Relaxed structures: R-3 ZnSnF6(01-12) on Pna21 LiB3O5(210)

3 cells of ZnSnF6(01-12) on 1 of LiB3O5(210), with [2-1-10] along [001]; the film is strained by +3.4% and +2.4% in the plane and −0.2% along its normal. The learned potential PET-MAD placed the film on the substrate, for up to three pairs of terminations. DFT then relaxed up to 6 Å on each side of the interface, with the rest of the substrate held and the rest of the film rigid, and the same atoms of each slab alone.

The interface (60 B, 90 F, 20 Li, 100 O, 15 Sn and 15 Zn atoms), relaxed in r2SCAN+rVV10:
300
Lattice="5.168 0 0 0 16.8438 0 0 0 50.4" pbc="T T F"
O 3.426 4.439 6.681
O 3.612 12.521 6.78
O 3.729 10.163 7.079
B 3.021 11.357 7.147
B 4.296 5.191 7.232
O 4.196 6.616 7.395
Li 2.205 3.396 7.518
O 0.193 13.895 7.647
O 1.8 11.367 7.782
B 4.428 12.935 7.821
O 5.082 1.694 7.913
O 0.332 4.688 7.891
Li 0.549 16.655 7.875
B 3.923 1.159 8.244
B 4.987 7.312 8.216
B 3.617 9.381 8.175
O 3.767 16.631 8.195
O 2.139 14.933 8.267
B 1.214 5.454 8.603
O 4.648 8.595 8.62
B 1.195 14.037 8.585
O 2.824 1.942 8.731
O 1.006 6.825 8.757
B 1.694 10.603 8.917
O 2.526 9.473 9.025
O 4.312 12.275 9.015
B 2.829 15.93 9.04
Li 4.977 3.137 9.155
O 2.229 4.81 9.184
B 1.88 1.34 9.568
O 1.772 16.823 9.561
O 1.193 13.324 9.768
O 0.891 10.914 9.946
Li 2.338 7.727 9.987
B 0.207 12.279 10.006
O 3.556 15.333 10.2
O 1.12 2.1 10.421
B 2.856 5.01 10.458
O 3.618 6.305 10.472
O 3.818 3.918 10.683
Li 5.092 9.418 10.692
O 4.454 0.597 10.865
B 4.419 16.096 10.928
Li 2.527 13.986 11.161
O 4.805 12.433 11.346
O 0.163 7.608 11.401
B 0.321 1.435 11.467
O 1.818 5.117 11.479
B 4.416 6.551 11.544
O 2.232 8.499 11.84
O 3.807 10.304 11.809
O 0.155 15.417 11.757
B 3.802 3.242 11.85
B 3.802 11.661 11.852
O 1.223 0.64 12.337
O 4.816 2.445 12.306
B 1.218 7.702 12.296
B 1.218 16.127 12.294
O 2.729 12.377 12.372
B 1.827 4.379 12.601
O 2.729 3.32 12.731
O 4.386 5.855 12.692
B 2.857 9.536 12.657
O 2.232 15.325 12.743
Li 5.16 13.816 12.929
O 1.802 10.372 13.232
B 1.827 11.721 13.213
Li 2.576 1.51 13.506
O 1.223 7.041 13.482
O 1.026 4.643 13.673
B 0.273 5.919 13.705
O 3.61 8.908 13.767
O 1.026 12.504 13.991
B 2.857 15.493 14.053
O 3.61 16.768 14.085
Li 5.16 3.058 14.252
O 3.807 14.371 14.276
B 4.411 9.691 14.545
O 4.386 11.04 14.526
Li 2.576 7.596 14.829
O 0.145 1.248 15.027
O 4.816 6.086 15.015
B 0.273 11.876 15.101
O 1.802 15.557 15.066
B 4.411 0.189 15.157
O 3.807 3.928 15.421
O 0.145 9.035 15.386
O 2.232 2.123 15.452
B 3.802 5.285 15.464
B 3.802 13.71 15.462
B 1.218 1.326 15.908
B 1.218 9.751 15.906
O 1.223 11.107 15.949
O 4.816 12.913 15.918
O 2.729 6.001 15.984
B 1.827 14.847 16.213
B 2.857 3.16 16.268
O 2.729 13.788 16.343
O 4.386 16.323 16.304
O 2.232 8.95 16.355
Li 5.16 7.44 16.541
O 1.802 3.996 16.844
B 1.827 5.345 16.825
O 1.223 0.665 17.094
Li 2.576 11.977 17.118
O 1.026 15.111 17.285
B 0.273 16.387 17.317
O 3.61 2.532 17.379
O 1.026 6.128 17.603
B 2.857 9.117 17.665
O 3.61 10.393 17.697
O 3.807 7.995 17.888
Li 5.16 13.526 17.864
O 4.386 4.664 18.137
B 4.411 3.315 18.157
Li 2.576 1.22 18.441
O 0.145 11.716 18.639
O 4.816 16.554 18.626
B 0.273 5.5 18.713
O 1.802 9.181 18.678
B 4.411 10.657 18.769
O 0.145 2.659 18.998
O 3.807 14.396 19.032
B 3.802 7.334 19.074
O 2.232 12.591 19.063
B 3.802 15.753 19.076
B 1.21 3.378 19.521
O 4.812 6.541 19.527
B 1.221 11.8 19.518
O 1.195 4.738 19.572
O 2.734 16.462 19.613
B 1.827 8.488 19.833
O 4.396 9.945 19.916
B 2.896 13.61 19.897
O 2.251 2.626 19.974
O 2.74 7.428 19.975
Li 5.113 1.052 20.172
B 1.829 15.795 20.444
O 1.852 14.447 20.494
Li 2.485 5.598 20.668
O 1.238 11.127 20.694
O 1.021 8.738 20.912
B 0.274 10.042 20.93
O 3.698 12.95 20.951
O 0.976 16.569 21.174
B 2.882 2.836 21.28
O 3.628 4.17 21.255
Li 4.92 7.287 21.404
O 3.824 1.738 21.523
B 4.484 13.713 21.775
O 4.352 15.071 21.811
O 4.847 10.243 22.248
Li 2.402 11.967 22.171
O 1.843 2.959 22.289
B 4.415 4.439 22.322
O 0.104 5.562 22.329
B 0.245 15.975 22.324
O 3.562 8.259 22.608
O 0.282 13.111 22.577
B 3.798 1.052 22.716
B 3.787 9.617 22.776
O 2.164 6.416 23.003
O 4.71 0.128 23.083
B 1.339 13.914 23.12
O 1.171 15.287 23.198
B 1.062 5.65 23.341
B 2.459 7.725 23.261
B 1.875 2.239 23.445
O 4.398 3.652 23.407
O 2.888 10.393 23.498
O 2.485 13.368 23.476
Li 3.141 15.258 23.524
O 2.784 1.235 23.632
O 1.639 8.465 24.047
Li 4.903 11.826 23.974
B 1.778 9.843 24.202
B 0.234 3.668 24.39
O 1.04 2.531 24.476
O 0.971 4.933 24.486
O 0.936 10.596 24.903
F 4.293 7.583 25.116
F 4.704 13.316 25.193
F 4.599 3.659 25.693
F 2.828 15.166 26.304
F 2.673 1.068 26.486
F 2.174 6.811 26.615
F 2.922 9.598 26.552
F 2.304 12.486 26.617
F 2.444 3.734 26.786
Zn 1.202 10.732 26.824
Sn 3.903 13.567 26.934
Zn 1.168 5.171 27.037
Sn 3.827 7.897 26.955
Zn 1.454 16.405 27
F 0.026 0.958 27.082
Sn 3.89 2.45 27.176
F 0.179 14.929 27.288
F 4.717 6.161 27.434
F 0.262 8.97 27.419
F 4.89 11.963 27.526
F 0.102 3.548 28.015
F 3.22 8.06 28.829
F 1.878 10.904 28.843
F 3.279 13.892 28.781
F 1.953 5.31 28.906
F 1.982 16.525 28.888
F 3.113 2.263 28.962
F 0.295 1.518 30.207
F 0.314 7.156 30.23
F 0.315 12.788 30.248
F 4.882 15.64 30.238
F 4.835 10.025 30.269
F 4.814 4.447 30.365
Sn 1.276 5.502 30.741
Zn 3.852 8.303 30.703
Sn 1.27 11.103 30.705
Zn 3.857 13.907 30.707
Sn 1.284 16.723 30.738
Zn 3.858 2.705 30.751
F 2.867 0.964 31.217
F 2.226 3.83 31.236
F 2.867 6.579 31.217
F 2.226 9.445 31.236
F 2.867 12.194 31.217
F 2.226 15.059 31.236
F 0.551 0.112 32.553
F 4.583 2.933 32.562
F 0.551 5.727 32.553
F 4.583 8.547 32.562
F 0.551 11.341 32.553
F 4.583 14.162 32.562
F 2.269 2.079 33.893
F 2.898 4.825 33.888
F 2.269 7.694 33.893
F 2.898 10.44 33.888
F 2.269 13.308 33.893
F 2.898 16.055 33.888
Zn 1.272 0.359 34.397
Sn 3.858 3.163 34.395
Zn 1.272 5.973 34.397
Sn 3.858 8.777 34.395
Zn 1.272 11.588 34.397
Sn 3.858 14.392 34.395
F 4.81 1.497 34.911
F 0.283 4.246 34.892
F 4.81 7.112 34.911
F 0.283 9.86 34.892
F 4.81 12.726 34.911
F 0.283 15.475 34.892
F 1.999 0.6 36.237
F 3.135 3.394 36.228
F 1.999 6.214 36.237
F 3.135 9.008 36.228
F 1.999 11.829 36.237
F 3.135 14.623 36.228
F 0.314 2.493 37.563
F 4.853 5.361 37.568
F 0.314 8.107 37.563
F 4.853 10.975 37.568
F 0.314 13.722 37.563
F 4.853 16.59 37.568
Sn 1.274 0.83 38.07
Zn 3.857 3.64 38.072
Sn 1.274 6.444 38.07
Zn 3.857 9.255 38.072
Sn 1.274 12.059 38.07
Zn 3.857 14.869 38.072
F 2.842 1.934 38.577
F 2.247 4.792 38.582
F 2.842 7.548 38.577
F 2.247 10.407 38.582
F 2.842 13.163 38.577
F 2.247 16.021 38.582
F 0.52 1.008 39.88
F 0.52 6.623 39.88
F 0.52 12.238 39.88
F 4.49 3.837 40
F 4.49 9.451 40
F 4.49 15.066 40
F 2.873 0.008 41.375
F 2.396 2.747 41.383
F 2.873 5.623 41.375
F 2.396 8.361 41.383
F 2.873 11.238 41.375
F 2.396 13.976 41.383
Zn 1.289 1.146 41.696
Zn 1.289 6.761 41.696
Zn 1.289 12.376 41.696
Sn 3.904 3.971 41.903
Sn 3.904 9.585 41.903
Sn 3.904 15.2 41.903
F 5.025 2.354 42.315
F 0.312 5.152 42.281
F 5.025 7.969 42.315
F 0.312 10.766 42.281
F 5.025 13.584 42.315
F 0.312 16.381 42.281
F 3.227 4.085 43.673
F 3.227 9.7 43.673
F 3.227 15.314 43.673

The strained slab of R-3 ZnSnF6(01-12) alone (90 F, 15 Sn and 15 Zn atoms), relaxed in r2SCAN+rVV10:
120
Lattice="5.168 0 0 0 16.8438 0 0 0 32" pbc="T T F"
F 4.457 2.269 6.722
F 4.456 7.881 6.722
F 4.457 13.496 6.722
F 2.225 1.207 8.14
F 2.683 3.996 8.099
F 2.224 6.822 8.14
F 2.683 9.61 8.098
F 2.224 12.436 8.141
F 2.683 15.225 8.098
Sn 3.803 2.382 8.494
Sn 3.802 7.996 8.494
Sn 3.803 13.611 8.494
Zn 1.257 5.206 8.734
Zn 1.257 10.82 8.733
Zn 1.258 16.434 8.733
F 4.83 0.734 9.016
F 0.138 3.603 9.009
F 4.83 6.349 9.017
F 0.139 9.217 9.007
F 4.83 11.963 9.018
F 0.139 14.832 9.008
F 3.218 2.521 10.394
F 3.217 8.136 10.394
F 3.217 13.75 10.394
F 2.021 5.341 10.544
F 2.021 10.956 10.543
F 2.021 16.571 10.543
F 0.307 1.556 11.833
F 4.881 4.423 11.841
F 0.307 7.17 11.833
F 4.881 10.038 11.841
F 0.307 12.785 11.833
F 4.881 15.653 11.842
Zn 3.853 2.713 12.297
Zn 3.853 8.328 12.297
Zn 3.853 13.943 12.297
Sn 1.278 5.524 12.356
Sn 1.278 11.139 12.356
Sn 1.278 16.754 12.356
F 2.87 0.993 12.829
F 2.229 3.859 12.848
F 2.87 6.608 12.829
F 2.229 9.474 12.848
F 2.87 12.223 12.829
F 2.229 15.088 12.848
F 0.555 0.141 14.165
F 4.587 2.962 14.174
F 0.555 5.756 14.165
F 4.587 8.576 14.174
F 0.555 11.37 14.165
F 4.587 14.191 14.174
F 2.272 2.108 15.505
F 2.901 4.855 15.5
F 2.272 7.723 15.505
F 2.901 10.469 15.5
F 2.272 13.337 15.505
F 2.901 16.084 15.5
Zn 1.276 0.388 16.009
Sn 3.862 3.192 16.007
Zn 1.276 6.002 16.009
Sn 3.862 8.806 16.007
Zn 1.276 11.617 16.009
Sn 3.862 14.421 16.007
F 4.813 1.526 16.523
F 0.286 4.275 16.504
F 4.813 7.141 16.523
F 0.286 9.889 16.504
F 4.813 12.755 16.523
F 0.286 15.504 16.504
F 2.002 0.629 17.849
F 3.139 3.423 17.84
F 2.002 6.243 17.849
F 3.139 9.037 17.84
F 2.002 11.858 17.849
F 3.139 14.652 17.84
F 0.317 2.522 19.175
F 4.856 5.39 19.18
F 0.317 8.136 19.175
F 4.856 11.004 19.18
F 0.317 13.751 19.175
F 4.856 16.619 19.18
Sn 1.278 0.859 19.682
Zn 3.86 3.669 19.684
Sn 1.278 6.473 19.682
Zn 3.86 9.284 19.684
Sn 1.278 12.088 19.682
Zn 3.86 14.898 19.684
F 2.845 1.963 20.189
F 2.25 4.821 20.195
F 2.845 7.577 20.189
F 2.25 10.436 20.195
F 2.845 13.192 20.189
F 2.25 16.05 20.195
F 0.524 1.038 21.492
F 0.524 6.652 21.492
F 0.524 12.267 21.492
F 4.493 3.866 21.613
F 4.493 9.48 21.613
F 4.493 15.095 21.613
F 2.876 0.037 22.987
F 2.399 2.776 22.995
F 2.876 5.652 22.987
F 2.399 8.39 22.995
F 2.876 11.267 22.987
F 2.399 14.005 22.995
Zn 1.292 1.175 23.308
Zn 1.292 6.79 23.308
Zn 1.292 12.405 23.308
Sn 3.908 4 23.516
Sn 3.908 9.614 23.516
Sn 3.908 15.229 23.516
F 5.028 2.383 23.927
F 0.316 5.181 23.893
F 5.028 7.998 23.927
F 0.316 10.795 23.893
F 5.028 13.613 23.927
F 0.316 16.41 23.893
F 3.23 4.114 25.285
F 3.23 9.729 25.285
F 3.23 15.343 25.285
